Relaxed structures from a DFT study of one N2 molecule in fluorosilicate glass (SiOF) with 7% F (modelled as Si36F8O68)

They can include metastable forms, forms that only their symmetry keeps from distorting, and reference structures, such as a clean host or a free molecule. Many lattices were held, and may come from another functional. Learned potentials proposed many of the starting structures, and made any amorphous part.

A cell of the film with one added N2 (8 F, 2 N, 68 O and 36 Si atoms), relaxed in r2SCAN+rVV10:
114
Lattice="12.0532 0.0236 -0.2607 0.0233 12.0602 -0.1696 -0.2632 -0.1715 11.6149" pbc="T T T"
Si 4.093 11.329 -0.113
O 3.113 7.386 0.009
O 10.901 2.662 0.104
O 8.927 0.961 0.439
O 11.071 8.557 0.428
O 7.158 7.125 0.524
O 5.574 11.069 0.508
O 3.461 2.612 0.864
Si 4.599 3.764 1.038
O 3.127 0.048 1.113
Si 9.874 2.028 1.199
O 3.891 5.18 1.211
Si 3.25 6.634 1.421
Si 2.899 1.456 1.858
O 8.892 3.128 1.85
O 1.752 6.573 1.998
Si 7.839 7.104 1.99
Si 10.629 8.494 1.979
Si 6.056 11.321 2.021
O 9.056 8.158 2.08
O 1.345 1.644 2.198
F 7.433 10.59 2.246
O 10.777 1.347 2.335
O 8.418 5.633 2.28
O 5.454 3.372 2.374
O 6.224 0.835 2.494
O 4.194 7.399 2.496
O 10.954 9.937 2.634
O 11.472 7.322 2.719
O 4.901 10.708 2.95
Si 8.876 4.277 2.983
O 6.73 7.439 3.11
O 3.785 1.535 3.234
Si 5.347 1.993 3.229
Si 0.184 1.381 3.286
Si 0.862 6.66 3.331
O 10.349 4.398 3.607
Si 5.246 7.392 3.727
O 0.402 11.988 3.788
O 0.755 5.151 3.889
Si 11.465 10.782 3.914
O 7.875 3.892 4.195
O 2.678 9.896 4.2
Si 11.77 4.144 4.303
Si 4.274 10.135 4.304
O 0.202 2.594 4.362
O 1.588 7.549 4.468
O 4.984 8.716 4.621
O 5.954 2.199 4.712
O 5.055 6.136 4.746
O 10.187 11.411 4.673
O 8.518 1.425 4.898
Si 7.462 2.636 5.101
Si 1.663 9.021 5.129
O 0.233 9.763 5.145
N 9.133 8.05 5.23
N 8.611 7.083 5.396
F 7.322 10.169 5.537
O 4.538 11.192 5.484
Si 9.53 0.5 5.756
O 11.686 4.497 5.881
F 11.533 7.096 6.087
F 10.667 1.427 6.349
Si 4.823 5.933 6.337
F 7.475 3.016 6.634
O 3.737 4.733 6.606
O 2.189 8.899 6.649
O 8.779 11.888 6.826
O 4.226 7.263 7.02
Si 7.588 10.816 6.963
O 6.207 5.574 7.075
Si -0.056 5.746 7.079
Si 4.698 11.234 7.081
O 1.52 5.933 7.373
O 6.245 11.588 7.42
Si 3.411 8.504 7.63
O 4.393 9.79 7.741
O 3.691 0.315 7.818
Si 2.631 4.832 7.78
O 8.003 9.634 7.98
O 1.811 3.478 8.105
O 8.563 5.539 8.182
O 11.206 5.612 8.193
Si 6.976 5.391 8.478
O 6.628 3.962 9.14
F 3.403 5.278 9.098
Si 9.883 5.582 9.105
O 2.911 8.134 9.118
O 11.733 2.524 9.24
Si 3.596 1.025 9.264
O 4.52 2.352 9.252
Si 1.256 2.788 9.465
O 6.595 6.547 9.532
Si 8.386 9.852 9.548
O 2.066 1.411 9.628
O 9.277 1.672 9.645
O 9.951 9.524 9.801
O 8.049 11.396 9.842
Si 5.829 2.901 10.038
O 9.896 4.258 10.012
Si 10.401 2.735 10.131
O 9.897 6.885 10.064
F 0.094 8.158 10.112
O 4.101 -0.027 10.36
O 6.762 1.631 10.394
Si 8.163 0.851 10.508
Si 10.689 8.242 10.457
O 7.546 8.857 10.478
Si 3.451 8.319 10.629
F 1.553 3.798 10.655
Si 6.532 7.628 10.716
O 5.052 8.227 10.706
O 3.055 9.799 11.146
O 5.333 3.624 11.394

A cell of the film with one added N2 (8 F, 2 N, 68 O and 36 Si atoms), relaxed in r2SCAN+rVV10:
114
Lattice="12.0532 0.0236 -0.2607 0.0233 12.0602 -0.1696 -0.2632 -0.1715 11.6149" pbc="T T T"
Si 3.62 11.241 -0.173
O 10.89 2.661 0.097
O 3.1 7.144 0.068
O 5.169 11.21 0.267
O 9.026 0.862 0.461
O 7.242 7.112 0.611
O 11.226 8.412 0.629
O 3.57 2.458 0.875
O 2.735 0.013 1.086
Si 4.662 3.639 1.105
Si 9.943 1.957 1.217
O 3.902 5.006 1.404
Si 3.306 6.491 1.532
F 7.068 10.127 1.493
Si 5.867 11.138 1.694
Si 2.916 1.395 1.907
O 8.893 2.97 1.91
Si 7.952 7.019 2.054
O 8.523 5.523 2.205
O 1.856 6.489 2.223
O 9.166 8.076 2.231
Si 10.747 8.409 2.172
O 6.292 0.582 2.252
O 10.921 1.34 2.326
O 1.476 1.88 2.414
O 5.585 3.176 2.371
O 4.342 7.302 2.486
O 11.052 9.871 2.809
O 4.863 10.55 2.798
N 8.838 11.478 2.784
O 11.582 7.257 2.944
Si 8.94 4.188 2.968
Si 5.529 1.733 3.115
O 3.953 1.289 3.178
O 6.87 7.239 3.224
Si 0.275 1.399 3.373
O 10.449 4.321 3.495
Si 0.966 6.58 3.556
N 8.085 11.386 3.595
O 0.607 11.95 3.702
Si 5.358 7.286 3.752
Si 11.676 10.796 3.985
O 0.828 5.075 4.132
O 7.968 3.866 4.226
Si 4.398 10.04 4.247
O 2.806 9.79 4.28
Si 11.744 4.082 4.407
O 6.276 1.858 4.542
O 0.144 2.505 4.562
O 5.154 8.655 4.581
O 1.689 7.48 4.689
O 5.059 6.075 4.797
O 10.557 11.583 4.83
Si 7.606 2.577 5.121
O 8.892 1.599 5.187
O 0.396 9.777 5.238
Si 1.792 8.988 5.266
O 4.766 11.106 5.392
F 7.718 9.788 5.644
O 11.426 4.496 5.941
Si 9.827 0.553 5.992
F 11.162 7.09 6.014
Si 4.734 5.923 6.375
F 7.282 3.017 6.601
O 3.525 4.836 6.571
F 10.915 1.378 6.78
Si 11.717 5.833 6.804
O 2.256 8.984 6.808
O 9 11.756 6.873
O 4.21 7.295 7.021
Si 7.865 10.626 6.977
Si 4.934 11.159 6.994
O 6.045 5.498 7.2
O 1.249 6.075 7.289
O 6.498 11.415 7.304
O 3.988 0.301 7.698
Si 2.376 4.988 7.696
Si 3.505 8.544 7.731
O 4.551 9.777 7.749
O 1.553 3.638 7.98
O 8.272 9.536 8.084
O 10.979 5.714 8.212
O 8.345 5.641 8.399
Si 6.77 5.337 8.63
F 3.122 5.399 9.037
Si 3.473 0.88 9.111
O 1.935 1.361 9.051
O 11.662 2.545 9.226
O 6.506 3.831 9.157
Si 9.73 5.603 9.217
O 3.053 8.149 9.225
Si 1.174 2.747 9.269
O 4.432 2.127 9.487
O 9.247 1.596 9.664
O 6.256 6.416 9.724
Si 8.401 9.766 9.68
O 7.999 11.305 9.931
O 9.775 4.204 10
O 3.439 11.729 9.988
Si 10.341 2.706 10.127
Si 5.776 2.771 10.122
F 0.048 8.073 10.204
O 9.917 9.47 10.16
O 9.854 6.821 10.281
O 7.425 8.74 10.408
O 6.762 1.548 10.503
Si 8.169 0.766 10.567
F 1.701 3.51 10.559
Si 10.697 8.151 10.67
Si 6.424 7.568 10.848
Si 3.389 8.207 10.805
O 4.983 8.247 11.05
O 5.348 3.607 11.436
O 2.75 9.582 11.38

A cell of the film with one added N2 (8 F, 2 N, 68 O and 36 Si atoms), relaxed in r2SCAN+rVV10:
114
Lattice="11.7977 -0.0413 0.3888 -0.0411 11.6705 -0.2597 0.3926 -0.262 12.277" pbc="T T T"
Si 7.224 6.927 0.225
O 0.213 0.333 0.269
Si 2.589 4.064 0.334
O 3.966 4.957 0.353
Si 5.702 9.431 0.382
O 2.971 2.524 0.698
O 9.701 4.2 0.862
O 6.231 8.001 0.887
O 6.675 10.586 0.941
O 4.222 9.618 0.965
Si 6.505 0.509 1.115
Si 2.698 9.147 1.054
O 4.921 0.8 1.227
O 9.576 0.902 1.208
O 1.516 4.592 1.412
O 8.157 6.322 1.376
O 1.831 10.469 1.374
Si 0.387 11.157 1.361
Si 3.969 1.94 1.823
Si 8.673 4.899 1.896
O 11.022 9.998 1.927
O 7.34 3.974 2.016
F 10.603 7.468 1.964
O 2.498 8.04 2.207
O 7.304 1.173 2.363
O 4.89 3.148 2.372
Si 8.898 1.131 2.638
F 0.316 0.489 2.845
Si 10.748 8.737 2.898
Si 6.066 4.017 2.997
Si 1.241 4.602 3.016
O 3.13 1.394 3.098
F 5.587 5.521 3.119
O 9.456 2.417 3.386
O 9.361 5.011 3.358
O 1.192 6.127 3.508
Si 1.599 7.68 3.491
O 0.232 8.559 3.465
F 9.223 -0.082 3.598
O 2.425 3.83 3.805
O 11.657 3.817 3.771
O 9.427 8.895 3.792
Si 10.078 3.735 4.072
Si 2.8 2.356 4.368
O 6.432 3.471 4.472
O 2.418 8.042 4.827
O 7.6 10.297 5.104
O 6.327 0.962 5.217
O 1.574 1.778 5.202
Si 8.81 9.245 5.237
O 4.11 2.451 5.314
Si 5.71 2.435 5.475
O 9.758 3.677 5.645
F 8.227 7.907 5.849
F 5.134 10.492 5.782
Si 6.513 11.261 5.782
O 0.255 11.384 5.829
N 5.009 5.711 6.176
O 9.926 9.796 6.258
Si 2.029 8.302 6.366
O 0.492 8.8 6.443
Si 0.748 1.221 6.452
N 5.26 6.61 6.779
Si 11.365 10.071 6.938
F 6.02 2.874 6.962
O 3.016 9.418 6.969
O 11.281 2.128 7.128
Si 9.898 2.951 7.082
O 2.181 6.924 7.192
O 8.688 1.913 7.358
O 6.949 -0.042 7.553
O 1.666 1.243 7.767
O 9.864 4.089 8.214
Si 3.714 9.939 8.322
Si 7.926 0.924 8.393
Si 1.673 6.071 8.458
O 5.225 9.377 8.521
O 11.196 10.429 8.506
O 3.772 -0.125 8.601
O 2.556 4.721 8.556
O 11.92 5.681 8.642
Si 2.74 1.062 8.934
O 8.987 0.009 9.182
O 3.575 2.406 9.183
Si 10.482 5.209 9.189
O 9.501 6.495 9.192
O 7.093 7.634 9.281
O 7.072 1.726 9.505
Si 9.951 10.582 9.523
O 9.245 9.137 9.636
O 2.826 9.39 9.579
Si 3.338 3.912 9.708
Si 5.751 8.422 9.72
O 1.893 6.911 9.828
Si 8.621 7.67 9.859
O 4.774 4.594 10.053
F 1.938 0.695 10.25
O 4.492 7.467 10.16
Si 2.951 7.988 10.39
O 10.702 4.54 10.654
O 10.486 11.127 10.939
Si 7.335 2.116 11.048
O 6.106 9.304 11.04
O 8.717 2.938 11.123
O 2.439 3.872 11.081
O 8.587 7.397 11.449
Si 5.52 4.519 11.5
O 11.147 2.044 11.618
O 6.133 3.023 11.618
Si 10.187 3.36 11.629
O 6.718 5.569 11.706
O 2.616 8.215 11.94
O 7.433 0.792 11.968
Si 11.027 0.554 12.264

A cell of the film with one added N2 (8 F, 2 N, 68 O and 36 Si atoms), relaxed in r2SCAN+rVV10:
114
Lattice="11.7977 -0.0413 0.3888 -0.0411 11.6705 -0.2597 0.3926 -0.262 12.277" pbc="T T T"
Si 7.227 6.919 0.23
O 0.213 0.328 0.264
Si 2.597 4.063 0.329
O 3.976 4.953 0.351
Si 5.701 9.435 0.379
O 2.975 2.522 0.695
O 9.651 4.191 0.883
O 6.224 7.998 0.865
O 4.216 9.615 0.949
O 6.67 10.581 0.963
Si 6.503 0.505 1.133
Si 2.696 9.135 1.05
O 4.92 0.798 1.247
O 9.581 0.907 1.217
O 1.521 4.598 1.401
O 8.133 6.321 1.407
O 1.824 10.456 1.365
Si 0.38 11.142 1.35
Si 3.957 1.934 1.831
Si 8.645 4.898 1.933
O 11.016 9.98 1.905
F 10.603 7.448 1.967
O 7.309 3.984 2.082
O 2.508 8.035 2.211
O 7.308 1.17 2.376
O 4.869 3.139 2.401
Si 8.903 1.129 2.647
F 0.301 0.466 2.841
Si 10.749 8.727 2.889
Si 1.236 4.605 3.002
O 3.092 1.383 3.088
Si 6.028 4.012 3.052
F 5.537 5.51 3.192
O 9.447 2.415 3.405
O 9.353 5.008 3.385
O 1.181 6.127 3.499
Si 1.599 7.678 3.488
O 0.236 8.563 3.454
F 9.235 -0.088 3.599
O 11.652 3.814 3.744
O 2.416 3.829 3.795
O 9.432 8.888 3.787
Si 10.083 3.73 4.083
Si 2.752 2.345 4.356
O 6.368 3.456 4.532
O 2.413 8.033 4.827
O 7.617 10.3 5.101
O 6.27 0.918 5.206
O 1.498 1.795 5.167
Si 8.826 9.247 5.234
O 4.048 2.411 5.324
Si 5.646 2.381 5.495
O 9.798 3.664 5.663
F 5.15 10.42 5.794
Si 6.505 11.231 5.781
O 0.294 11.353 5.839
F 8.241 7.914 5.856
O 9.946 9.796 6.251
Si 0.742 1.206 6.449
Si 2.033 8.271 6.37
O 0.493 8.766 6.46
N 5.808 5.965 6.898
Si 11.383 10.051 6.944
F 5.931 2.77 7.001
O 3.011 9.393 6.978
Si 9.897 2.936 7.102
N 6.82 5.53 7.05
O 11.252 2.065 7.174
O 2.196 6.887 7.182
O 8.656 1.928 7.361
O 6.938 -0.051 7.546
O 1.717 1.26 7.722
O 9.883 4.073 8.237
Si 3.718 9.911 8.324
Si 7.914 0.915 8.388
O 2.571 4.681 8.545
Si 1.698 6.037 8.454
O 5.23 9.339 8.511
O 11.205 10.419 8.509
O 3.778 -0.151 8.602
O 11.938 5.659 8.664
Si 2.751 1.045 8.918
O 8.989 -0.004 9.154
O 3.595 2.375 9.207
Si 10.492 5.203 9.205
O 9.521 6.498 9.191
O 7.112 7.638 9.303
O 7.061 1.696 9.516
Si 9.956 10.586 9.521
O 2.843 9.365 9.59
Si 3.354 3.888 9.707
Si 5.768 8.423 9.736
O 9.261 9.137 9.661
O 1.936 6.875 9.822
Si 8.644 7.666 9.874
O 4.789 4.577 10.053
F 1.907 0.672 10.206
O 4.522 7.46 10.196
Si 2.972 7.963 10.4
O 10.686 4.554 10.683
O 10.479 11.156 10.931
O 6.119 9.332 11.038
Si 7.335 2.096 11.054
O 8.72 2.913 11.114
O 2.45 3.867 11.077
Si 5.532 4.507 11.501
O 8.611 7.376 11.463
O 11.155 2.064 11.643
O 6.14 3.01 11.63
Si 10.173 3.364 11.647
O 6.734 5.554 11.706
O 2.611 8.189 11.945
O 7.432 0.779 11.984
Si 11.029 0.566 12.269

A cell of the film with one added N2 (8 F, 2 N, 68 O and 36 Si atoms), relaxed in r2SCAN+rVV10:
114
Lattice="11.7977 -0.0413 0.3888 -0.0411 11.6705 -0.2597 0.3926 -0.262 12.277" pbc="T T T"
Si 7.227 6.942 0.206
O 0.212 0.349 0.251
Si 2.592 4.081 0.311
O 3.968 4.974 0.33
Si 5.702 9.446 0.358
O 2.973 2.541 0.679
O 9.696 4.214 0.847
O 6.232 8.017 0.863
O 4.219 9.628 0.936
O 6.671 10.601 0.923
Si 2.696 9.158 1.029
Si 6.501 0.524 1.099
O 4.919 0.816 1.216
O 9.574 0.921 1.188
Si 0.385 11.169 1.34
O 1.517 4.61 1.387
O 8.156 6.337 1.36
O 1.829 10.48 1.35
Si 3.967 1.958 1.808
Si 8.67 4.914 1.882
F 10.6 7.481 1.947
O 11.018 10.011 1.903
O 7.337 3.992 2.005
O 2.497 8.052 2.184
O 7.304 1.186 2.347
O 4.888 3.166 2.357
Si 8.898 1.146 2.619
F 0.317 0.497 2.828
Si 10.745 8.753 2.877
Si 6.062 4.036 2.985
Si 1.239 4.62 2.991
O 3.125 1.415 3.082
F 5.583 5.539 3.108
O 9.361 5.025 3.344
O 9.454 2.431 3.369
O 0.232 8.579 3.441
O 1.181 6.144 3.482
Si 1.596 7.696 3.467
F 9.227 -0.069 3.575
O 11.657 3.829 3.743
O 2.424 3.853 3.783
O 9.426 8.911 3.774
Si 10.08 3.748 4.053
Si 2.795 2.38 4.351
O 6.427 3.49 4.46
O 2.415 8.055 4.804
O 7.603 10.324 5.082
O 6.316 0.98 5.201
O 1.565 1.808 5.184
Si 8.812 9.271 5.219
O 4.102 2.474 5.299
Si 5.702 2.454 5.461
O 9.768 3.688 5.628
F 8.228 7.939 5.842
F 5.136 10.5 5.763
Si 6.511 11.279 5.763
O 0.267 11.402 5.813
N 4.969 5.652 6.226
O 9.932 9.827 6.234
Si 2.026 8.312 6.343
Si 0.751 1.241 6.438
O 0.491 8.816 6.421
F 6.013 2.888 6.949
N 5.204 6.472 6.938
O 3.018 9.424 6.948
Si 11.37 10.091 6.917
O 11.279 2.138 7.126
Si 9.899 2.964 7.067
O 2.172 6.931 7.164
O 8.685 1.929 7.338
O 6.945 -0.026 7.535
O 1.677 1.264 7.748
O 9.859 4.104 8.198
Si 3.718 9.945 8.298
Si 7.925 0.939 8.374
Si 1.677 6.077 8.434
O 2.564 4.729 8.531
O 5.229 9.379 8.494
O 11.199 10.446 8.486
O 3.777 -0.117 8.577
O 11.924 5.683 8.625
Si 2.75 1.072 8.914
O 8.988 0.024 9.159
O 3.587 2.415 9.167
Si 10.483 5.222 9.173
O 9.511 6.513 9.173
O 7.099 7.646 9.264
O 7.072 1.739 9.487
Si 9.953 10.599 9.503
O 9.249 9.153 9.619
O 2.832 9.399 9.557
Si 3.345 3.922 9.685
Si 5.756 8.431 9.7
O 1.901 6.919 9.802
Si 8.628 7.685 9.842
O 4.78 4.608 10.031
O 4.497 7.478 10.148
F 1.948 0.704 10.229
Si 2.955 7.997 10.369
O 10.699 4.556 10.64
O 10.486 11.146 10.919
Si 7.334 2.129 11.03
O 6.111 9.32 11.016
O 8.718 2.948 11.105
O 2.445 3.884 11.058
O 8.594 7.41 11.432
Si 5.524 4.535 11.479
O 11.15 2.062 11.601
O 6.134 3.038 11.601
Si 10.186 3.375 11.614
O 6.723 5.584 11.685
O 2.611 8.224 11.918
O 7.429 0.805 11.952
Si 11.027 0.572 12.246

A cell of the film with one added N2 (8 F, 2 N, 68 O and 36 Si atoms), relaxed in r2SCAN+rVV10:
114
Lattice="11.7977 -0.0413 0.3888 -0.0411 11.6705 -0.2597 0.3926 -0.262 12.277" pbc="T T T"
Si 7.206 6.916 0.214
O 0.166 0.298 0.258
Si 2.565 4.059 0.325
O 3.94 4.955 0.343
Si 5.703 9.428 0.371
O 2.951 2.522 0.701
O 9.698 4.206 0.898
O 6.224 7.997 0.88
O 4.219 9.617 0.947
O 6.667 10.584 0.945
Si 2.713 9.087 1.032
Si 6.492 0.507 1.13
O 4.908 0.799 1.228
O 9.555 0.925 1.234
O 1.788 10.385 1.269
Si 0.365 11.109 1.334
O 1.487 4.594 1.395
O 8.144 6.318 1.365
Si 3.955 1.94 1.823
Si 8.656 4.905 1.917
O 7.323 3.98 2.04
O 10.977 9.987 1.967
F 10.561 7.452 2.051
O 2.507 8.03 2.228
O 7.28 1.166 2.388
O 4.873 3.15 2.371
Si 8.874 1.137 2.663
F 0.373 0.438 2.827
Si 6.035 4.032 3.003
Si 1.213 4.601 2.999
Si 10.725 8.74 2.958
O 3.119 1.388 3.098
F 5.549 5.535 3.102
O 9.416 2.422 3.423
O 9.332 5.019 3.386
O 1.161 6.125 3.496
Si 1.59 7.673 3.499
O 0.235 8.571 3.489
F 9.213 -0.079 3.614
O 2.397 3.826 3.784
O 11.63 3.814 3.751
O 9.416 8.902 3.866
Si 10.059 3.741 4.088
Si 2.766 2.354 4.359
O 6.373 3.512 4.495
O 2.405 8.02 4.838
O 6.295 0.988 5.22
O 1.528 1.779 5.177
O 7.621 10.353 5.164
O 4.064 2.461 5.32
Si 8.809 9.278 5.309
Si 5.664 2.455 5.486
O 9.779 3.681 5.67
F 5.123 10.494 5.759
Si 6.485 11.292 5.795
F 8.203 7.962 5.942
O 0.327 11.332 5.856
O 9.953 9.807 6.31
Si 0.752 1.197 6.448
Si 2.032 8.243 6.384
O 0.497 8.751 6.508
F 5.962 2.897 6.974
O 3.024 9.35 6.992
Si 11.401 10.049 6.983
O 11.245 2.047 7.133
Si 9.898 2.928 7.095
O 2.21 6.841 7.164
O 8.652 1.928 7.358
O 6.864 0.01 7.573
O 1.699 1.276 7.742
O 9.904 4.054 8.241
Si 3.716 9.882 8.34
Si 7.898 0.933 8.393
Si 1.722 5.98 8.433
O 2.557 4.598 8.509
O 5.243 9.353 8.506
O 11.226 10.447 8.543
O 3.732 -0.185 8.62
O 11.95 5.655 8.668
Si 2.718 1.017 8.943
O 8.96 -0.033 9.115
Si 10.508 5.189 9.208
O 9.53 6.478 9.184
O 7.137 7.642 9.227
O 3.589 2.324 9.255
O 7.088 1.735 9.534
Si 9.94 10.589 9.515
O 9.28 9.123 9.636
O 2.866 9.3 9.61
Si 3.334 3.848 9.708
Si 5.802 8.413 9.702
O 2.027 6.784 9.804
Si 8.647 7.656 9.838
O 4.758 4.556 10.05
O 4.588 7.409 10.142
F 1.855 0.637 10.216
Si 3.042 7.883 10.386
O 10.706 4.535 10.68
O 10.394 11.182 10.937
O 6.134 9.297 11.027
Si 7.335 2.121 11.077
O 2.418 3.85 11.071
O 8.711 2.951 11.165
O 8.558 7.383 11.427
Si 5.5 4.506 11.499
N 11.418 7.518 11.503
O 6.121 3.016 11.642
N 11.743 8.578 11.583
O 11.146 2.056 11.65
Si 10.186 3.369 11.663
O 6.695 5.56 11.702
O 2.714 8.058 11.944
O 7.434 0.793 11.99
Si 10.989 0.564 12.277

A cell of the film with one added N2 (8 F, 2 N, 68 O and 36 Si atoms), relaxed in r2SCAN+rVV10:
114
Lattice="11.7977 -0.0413 0.3888 -0.0411 11.6705 -0.2597 0.3926 -0.262 12.277" pbc="T T T"
O 0.248 0.278 0.214
Si 7.213 6.91 0.23
Si 2.593 3.941 0.288
O 3.938 4.882 0.342
Si 5.763 9.465 0.383
O 3.005 2.418 0.681
O 9.662 4.166 0.885
O 6.225 8.005 0.865
O 6.796 10.576 0.928
O 4.311 9.717 1.011
Si 6.605 0.498 1.121
O 5.018 0.771 1.194
Si 2.787 9.266 1.155
O 9.637 0.813 1.256
O 1.458 4.451 1.306
O 8.146 6.314 1.387
Si 0.438 11.201 1.363
O 1.914 10.591 1.452
Si 4.026 1.866 1.802
Si 8.653 4.891 1.92
F 10.621 7.489 1.946
O 11.13 10.002 1.993
O 7.319 3.975 2.053
O 2.625 8.196 2.343
O 7.369 1.152 2.394
O 4.9 3.102 2.36
Si 8.961 1.108 2.674
F 0.299 0.615 2.769
Si 1.27 4.545 2.913
Si 10.808 8.722 2.921
Si 6.03 4.01 3.009
O 3.216 1.278 3.076
F 5.51 5.502 3.104
O 1.382 6.088 3.324
O 9.501 2.428 3.368
O 9.345 5.015 3.379
Si 1.676 7.65 3.522
O 0.265 8.456 3.499
F 9.291 -0.063 3.682
O 2.428 3.707 3.67
O 11.658 3.874 3.758
O 9.477 8.906 3.796
Si 10.089 3.746 4.077
Si 2.801 2.26 4.303
O 6.366 3.494 4.502
O 2.396 7.902 4.94
O 1.551 1.657 5.082
O 7.607 10.297 5.078
O 6.313 0.96 5.201
Si 8.806 9.232 5.223
O 4.065 2.415 5.306
Si 5.666 2.418 5.478
O 9.775 3.642 5.651
F 8.192 7.888 5.787
F 5.144 10.482 5.782
O 0.263 11.276 5.772
Si 6.519 11.258 5.761
N 0.514 5.237 5.853
N 1.217 4.413 6.111
O 9.895 9.747 6.293
Si 0.761 1.12 6.364
Si 2.015 8.297 6.451
O 0.457 8.729 6.485
Si 11.348 10.016 6.942
F 5.966 2.844 6.97
O 2.954 9.497 6.981
O 11.281 2.003 7.058
Si 9.955 2.915 7.086
O 8.706 1.948 7.432
O 2.251 7.037 7.426
O 6.968 -0.035 7.526
O 1.724 1.159 7.646
O 10.083 4.065 8.202
Si 7.931 0.908 8.405
Si 3.69 9.93 8.35
O 5.192 9.327 8.518
O 11.199 10.438 8.497
O 2.526 4.768 8.624
Si 1.695 6.148 8.645
O 3.797 -0.136 8.668
O 11.923 5.868 8.849
Si 2.753 1.069 8.861
O 3.59 2.425 9.033
O 8.966 -0.044 9.186
Si 10.513 5.21 9.246
O 9.417 6.399 9.197
O 7.079 7.639 9.293
O 7.058 1.679 9.523
Si 9.95 10.543 9.519
O 9.287 9.073 9.615
O 2.819 9.368 9.616
Si 3.357 3.883 9.674
Si 5.757 8.443 9.754
Si 8.611 7.63 9.857
O 4.787 4.565 10.05
O 1.948 6.891 10.058
F 1.9 0.802 10.17
O 4.525 7.5 10.281
Si 2.99 8.025 10.519
O 10.725 4.522 10.7
O 10.47 11.085 10.942
Si 7.354 2.107 11.048
O 2.467 3.725 11.036
O 6.143 9.366 11.039
O 8.713 2.97 11.075
O 8.581 7.37 11.45
Si 5.514 4.482 11.506
O 11.108 2.005 11.642
O 6.139 2.99 11.626
Si 10.175 3.34 11.649
O 6.698 5.542 11.737
O 7.544 0.809 11.99
O 2.673 8.326 12.059
Si 11.034 0.503 12.265

A cell of the film with one added N2 (8 F, 2 N, 68 O and 36 Si atoms), relaxed in r2SCAN+rVV10:
114
Lattice="11.7977 -0.0413 0.3888 -0.0411 11.6705 -0.2597 0.3926 -0.262 12.277" pbc="T T T"
Si 7.168 6.891 0.221
O 0.152 0.298 0.267
Si 2.532 4.032 0.329
O 3.91 4.925 0.346
Si 5.642 9.394 0.374
O 2.911 2.492 0.696
O 9.641 4.163 0.862
O 6.174 7.965 0.88
O 6.611 10.55 0.939
Si 2.637 9.104 1.046
O 4.16 9.576 0.952
Si 6.44 0.473 1.113
O 4.857 0.765 1.23
O 9.513 0.873 1.2
O 1.458 4.564 1.405
O 8.098 6.285 1.374
O 1.769 10.427 1.365
Si 0.325 11.116 1.355
Si 3.907 1.908 1.823
Si 8.613 4.862 1.896
O 10.959 9.958 1.917
O 7.28 3.938 2.016
F 10.541 7.427 1.967
O 2.439 8.001 2.202
O 7.243 1.137 2.36
O 4.829 3.116 2.371
Si 8.837 1.096 2.631
F 0.258 0.444 2.844
Si 10.687 8.701 2.894
Si 6.006 3.982 2.997
Si 1.179 4.57 3.008
O 3.066 1.364 3.097
F 5.529 5.487 3.123
F 9.124 11.549 3.325
O 9.395 2.378 3.385
O 9.301 4.973 3.358
O 1.122 6.094 3.502
Si 1.537 7.646 3.486
O 0.174 8.53 3.459
O 2.365 3.803 3.798
O 11.598 3.778 3.759
O 9.368 8.861 3.791
Si 10.021 3.696 4.068
Si 2.736 2.33 4.366
O 6.371 3.435 4.472
O 2.357 8.006 4.821
O 7.545 10.273 5.098
O 6.254 0.926 5.216
O 1.507 1.757 5.199
Si 8.753 9.221 5.235
O 4.044 2.425 5.313
Si 5.644 2.402 5.474
O 9.708 3.637 5.643
F 5.078 10.447 5.782
Si 6.451 11.227 5.78
O 0.209 11.35 5.829
F 8.168 7.887 5.857
N 4.963 5.614 6.261
O 9.873 9.775 6.251
Si 1.968 8.261 6.361
O 0.432 8.764 6.439
Si 0.693 1.191 6.452
Si 11.312 10.04 6.934
F 5.956 2.839 6.962
N 5.194 6.417 6.994
O 2.956 9.373 6.968
O 11.22 2.087 7.14
Si 9.839 2.913 7.081
O 2.116 6.879 7.179
O 8.627 1.877 7.352
O 6.885 -0.076 7.551
O 1.619 1.215 7.762
O 9.8 4.053 8.213
Si 3.657 9.896 8.319
Si 7.866 0.888 8.389
Si 1.617 6.026 8.449
O 2.502 4.677 8.547
O 5.168 9.33 8.513
O 11.141 10.396 8.502
O 3.715 -0.167 8.597
O 11.864 5.634 8.64
Si 2.688 1.023 8.931
O 8.928 -0.028 9.174
O 3.526 2.365 9.187
Si 10.423 5.171 9.187
O 9.449 6.462 9.188
O 7.04 7.597 9.281
O 7.015 1.692 9.502
Si 9.895 10.548 9.518
O 9.191 9.102 9.633
O 2.771 9.349 9.579
Si 3.283 3.873 9.703
Si 5.696 8.381 9.716
O 1.842 6.869 9.817
Si 8.569 7.635 9.857
O 4.719 4.558 10.047
F 1.881 0.656 10.244
O 4.438 7.427 10.164
Si 2.896 7.945 10.387
O 10.64 4.505 10.654
O 10.427 11.095 10.934
Si 7.276 2.078 11.046
O 6.051 9.269 11.033
O 8.66 2.896 11.124
O 2.383 3.837 11.075
O 8.536 7.36 11.447
Si 5.465 4.485 11.494
O 11.094 2.011 11.614
O 6.075 2.988 11.615
Si 10.129 3.324 11.629
O 6.663 5.534 11.699
O 2.552 8.168 11.936
O 7.366 0.753 11.965
Si 10.969 0.522 12.26
